Relaxed structures: I-42m Cu2ZnGeS4(001) on R-3m GeSb2Te4(0001)

3 cells of Cu2ZnGeS4(001) on 5 of GeSb2Te4(0001), with [1-10] along [10-10]; the film is strained by −0.9% and −4.6% in the plane and +3.4% along its normal. The learned potential PET-MAD placed the film on the substrate, for up to three pairs of terminations. DFT then relaxed up to 6 Å on each side of the interface, with the rest of the substrate held and the rest of the film rigid, and the same atoms of each slab alone.

The interface (30 Cu, 25 Ge, 60 S, 20 Sb, 40 Te and 15 Zn atoms), relaxed in r2SCAN+rVV10:
190
Lattice="0 7.3783 0 -10.6496 -3.6891 0 0 0 67.2" pbc="T T F"
Te -10.648 -1.229 7.296
Te -6.388 -1.229 7.296
Te -8.518 2.46 7.296
Te -4.258 2.46 7.296
Te -2.128 6.149 7.296
Sb -8.514 -2.457 8.995
Sb -10.644 1.232 8.995
Sb -6.384 1.232 8.995
Sb -2.124 1.232 8.995
Sb -4.254 4.921 8.995
Te -10.648 -3.687 11.005
Te -8.518 0.002 11.005
Te -4.259 0.002 11.005
Te -6.389 3.692 11.005
Te -2.129 3.692 11.005
Ge -6.39 -1.23 12.662
Ge -8.52 2.459 12.662
Ge -4.26 2.459 12.662
Ge 0 2.459 12.662
Ge -2.13 6.149 12.662
Te -8.52 -2.459 14.351
Te -6.39 1.23 14.351
Te -2.13 1.23 14.351
Te -4.26 4.919 14.351
Te 0 4.919 14.351
Sb -8.52 0 16.359
Sb -4.26 0 16.359
Sb 0 0 16.359
Sb -6.39 3.689 16.359
Sb -2.13 3.689 16.359
Te -6.39 -1.23 18.059
Te -8.52 2.459 18.059
Te -4.26 2.459 18.059
Te 0 2.459 18.059
Te -2.13 6.149 18.059
Te -8.52 -2.459 21.015
Te -6.39 1.23 21.015
Te -2.13 1.23 21.015
Te -4.26 4.919 21.015
Te 0 4.919 21.015
Sb -8.52 0 22.715
Sb -4.26 0 22.715
Sb 0 0 22.715
Sb -6.39 3.689 22.715
Sb -2.13 3.689 22.715
Te -6.39 -1.23 24.723
Te -8.52 2.459 24.723
Te -4.26 2.459 24.723
Te 0 2.459 24.723
Te -2.13 6.149 24.723
Ge -8.52 -2.459 26.412
Ge -6.39 1.23 26.412
Ge -2.13 1.23 26.412
Ge -4.26 4.919 26.412
Ge 0 4.919 26.412
Te -8.495 -0.019 28.101
Te -4.26 0.012 28.087
Te 0 0.003 28.071
Te -6.419 3.677 28.105
Te -2.132 3.688 28.074
Sb -8.56 2.514 30.034
Sb -6.346 -1.174 30.053
Sb -4.205 2.505 30.126
Sb -0.062 2.507 30.111
Sb -2.133 6.156 30.13
Te -8.511 -2.44 31.723
Te -6.409 1.266 31.733
Te -2.135 1.218 31.794
Te -4.146 4.934 31.902
Te -0.113 4.903 31.893
Cu -2.103 4.865 33.819
Cu -9.11 -2.51 34.223
Cu -5.748 1.185 34.222
S -5.713 -0.864 34.901
S -2.043 -0.554 34.858
S -9.136 -0.461 34.909
S -9.248 2.827 34.892
S -2.154 2.909 34.86
S -5.593 3.225 34.898
Ge -7.423 -0.665 36.328
Zn -3.861 -0.666 36.279
Zn -7.422 3.024 36.312
Zn -0.338 3.02 36.284
Ge -3.857 3.052 36.293
Ge -0.337 6.68 36.288
S -0.322 1.109 37.631
S -3.872 1.242 37.633
S -7.446 -2.461 37.679
S -7.397 1.129 37.68
S -3.856 4.83 37.666
S -0.338 4.904 37.666
Cu -9.196 1.171 39.047
Cu -2.096 1.17 39.044
Cu -5.646 4.859 39.047
Cu -9.226 -2.515 39.069
Cu -5.616 1.176 39.069
Cu -2.096 4.864 39.078
S -9.24 -0.668 40.362
S -5.602 -0.674 40.356
S -2.141 -0.668 40.362
S -9.152 3.015 40.356
S -5.691 3.021 40.362
S -2.052 3.015 40.356
Zn -7.419 -0.668 41.775
Ge -3.873 -0.669 41.769
Ge -7.423 3.021 41.769
Zn -3.869 3.022 41.775
Ge -0.324 3.021 41.769
Zn -0.319 6.711 41.775
S -7.417 -2.567 43.124
S -3.868 1.122 43.124
S -7.422 1.232 43.127
S -0.322 1.232 43.127
S -0.318 4.811 43.124
S -3.872 4.921 43.127
Cu -9.192 -2.52 44.528
Cu -9.198 1.177 44.535
Cu -5.642 1.169 44.528
Cu -2.099 1.177 44.535
Cu -5.649 4.866 44.535
Cu -2.092 4.858 44.528
S -9.152 -0.674 45.827
S -5.691 -0.668 45.834
S -2.052 -0.674 45.827
S -9.24 3.021 45.834
S -5.602 3.015 45.827
S -2.141 3.021 45.834
Ge -7.423 -0.669 47.24
Zn -3.869 -0.668 47.247
Zn -7.419 3.022 47.247
Ge -3.873 3.021 47.24
Zn -0.319 3.022 47.247
Ge -0.324 6.71 47.24
S -7.422 -2.457 48.599
S -7.417 1.122 48.596
S -0.318 1.122 48.596
S -3.872 1.232 48.599
S -3.868 4.811 48.596
S -0.322 4.921 48.599
Cu -9.198 -2.512 50.006
Cu -9.192 1.169 50
Cu -5.649 1.177 50.006
Cu -2.092 1.169 50
Cu -5.642 4.858 50
Cu -2.099 4.866 50.006
S -9.24 -0.668 51.305
S -5.602 -0.674 51.299
S -2.141 -0.668 51.305
S -9.152 3.015 51.299
S -5.691 3.021 51.305
S -2.052 3.015 51.299
Zn -7.419 -0.668 52.719
Ge -3.873 -0.669 52.712
Ge -7.423 3.021 52.712
Zn -3.869 3.022 52.719
Ge -0.324 3.021 52.712
Zn -0.319 6.711 52.719
S -7.417 -2.567 54.068
S -3.868 1.122 54.068
S -7.422 1.232 54.07
S -0.322 1.232 54.07
S -0.318 4.811 54.068
S -3.872 4.921 54.07
Cu -9.192 -2.52 55.467
Cu -9.197 1.174 55.499
Cu -5.642 1.169 55.467
Cu -2.097 1.174 55.499
Cu -5.647 4.863 55.499
Cu -2.092 4.859 55.467
S -9.173 -0.689 56.767
S -5.672 -0.653 56.771
S -2.073 -0.689 56.767
S -9.222 3.036 56.771
S -5.623 3 56.767
S -2.123 3.036 56.771
Ge -7.424 -0.672 58.162
Zn -3.87 -0.671 58.25
Zn -7.42 3.018 58.25
Ge -3.874 3.017 58.162
Zn -0.321 3.018 58.25
Ge -0.324 6.706 58.162
S -7.166 -2.413 59.564
S -7.69 1.07 59.56
S -0.591 1.07 59.56
S -3.616 1.276 59.564
S -4.141 4.759 59.56
S -0.066 4.965 59.564
Cu -9.204 -2.508 59.901
Cu -5.654 1.181 59.901
Cu -2.104 4.87 59.901

The strained slab of I-42m Cu2ZnGeS4(001) alone (30 Cu, 15 Ge, 60 S and 15 Zn atoms), relaxed in r2SCAN+rVV10:
120
Lattice="0 7.3783 0 -10.6496 -3.6891 0 0 0 38.4" pbc="T T F"
Cu -9.199 -2.519 6.532
Cu -5.649 1.17 6.533
Cu -2.098 4.859 6.532
S -5.709 -0.911 6.814
S -9.133 -0.439 6.814
S -2.033 -0.44 6.814
S -9.259 2.778 6.813
S -2.159 2.778 6.813
S -5.583 3.25 6.815
Zn -3.87 -0.677 8.238
Zn -7.421 3.012 8.238
Zn -0.321 3.012 8.238
Ge -7.421 -0.678 8.253
Ge -3.87 3.012 8.253
Ge -0.321 6.701 8.253
S -7.435 -2.471 9.619
S -7.404 1.116 9.618
S -0.305 1.116 9.619
S -3.885 1.218 9.619
S -3.854 4.805 9.618
S -0.335 4.907 9.619
Cu -9.194 -2.526 11.034
Cu -9.194 1.159 11.006
Cu -5.645 1.163 11.034
Cu -2.094 1.159 11.006
Cu -5.644 4.848 11.006
Cu -2.095 4.852 11.034
S -9.24 -0.681 12.322
S -5.601 -0.686 12.316
S -2.14 -0.681 12.322
S -9.151 3.003 12.316
S -5.69 3.008 12.322
S -2.051 3.003 12.316
Zn -7.419 -0.68 13.736
Ge -3.873 -0.681 13.729
Ge -7.423 3.008 13.729
Zn -3.869 3.009 13.736
Ge -0.323 3.008 13.729
Zn -0.319 6.698 13.736
S -3.867 1.11 15.085
S -7.422 1.219 15.088
S -0.322 1.219 15.088
S -7.417 4.799 15.085
S -0.317 4.799 15.085
S -3.872 4.909 15.088
Cu -9.191 -2.533 16.489
Cu -9.198 1.164 16.495
Cu -5.642 1.156 16.489
Cu -2.098 1.164 16.495
Cu -2.092 4.845 16.489
Cu -5.648 4.853 16.495
S -9.151 -0.686 17.788
S -5.69 -0.681 17.794
S -2.051 -0.686 17.788
S -9.24 3.008 17.794
S -5.601 3.003 17.788
S -2.14 3.008 17.794
Ge -7.423 -0.681 19.201
Zn -3.869 -0.68 19.208
Zn -7.419 3.009 19.208
Ge -3.873 3.008 19.201
Zn -0.319 3.009 19.208
Ge -0.323 6.697 19.201
S -7.422 -2.47 20.559
S -7.417 1.11 20.557
S -0.317 1.11 20.557
S -3.872 1.219 20.559
S -3.867 4.799 20.557
S -0.322 4.909 20.559
Cu -9.198 -2.525 21.967
Cu -9.191 1.156 21.96
Cu -5.648 1.164 21.967
Cu -2.092 1.156 21.96
Cu -5.642 4.845 21.96
Cu -2.098 4.853 21.967
S -9.24 -0.681 23.266
S -5.601 -0.686 23.26
S -2.14 -0.681 23.266
S -9.151 3.003 23.26
S -5.69 3.008 23.266
S -2.051 3.003 23.26
Zn -7.419 -0.68 24.679
Ge -3.873 -0.681 24.673
Ge -7.423 3.008 24.673
Zn -3.869 3.009 24.679
Ge -0.323 3.008 24.673
Zn -0.319 6.698 24.679
S -3.867 1.11 26.029
S -7.422 1.219 26.031
S -0.322 1.219 26.031
S -7.417 4.799 26.029
S -0.317 4.799 26.029
S -3.872 4.909 26.031
Cu -9.191 -2.532 27.427
Cu -5.642 1.157 27.427
Cu -2.092 4.846 27.427
Cu -9.197 1.161 27.46
Cu -2.097 1.161 27.46
Cu -5.647 4.85 27.46
S -9.172 -0.702 28.727
S -5.672 -0.666 28.732
S -2.073 -0.702 28.727
S -9.222 3.023 28.732
S -5.622 2.987 28.727
S -2.122 3.023 28.732
Ge -7.424 -0.684 30.123
Ge -3.874 3.005 30.123
Ge -0.324 6.694 30.123
Zn -3.87 -0.683 30.211
Zn -7.42 3.006 30.211
Zn -0.32 3.006 30.211
S -7.165 -2.426 31.525
S -7.69 1.057 31.52
S -0.59 1.057 31.52
S -3.615 1.263 31.525
S -4.14 4.746 31.52
S -0.065 4.953 31.525
Cu -9.203 -2.521 31.861
Cu -5.654 1.169 31.861
Cu -2.104 4.858 31.861
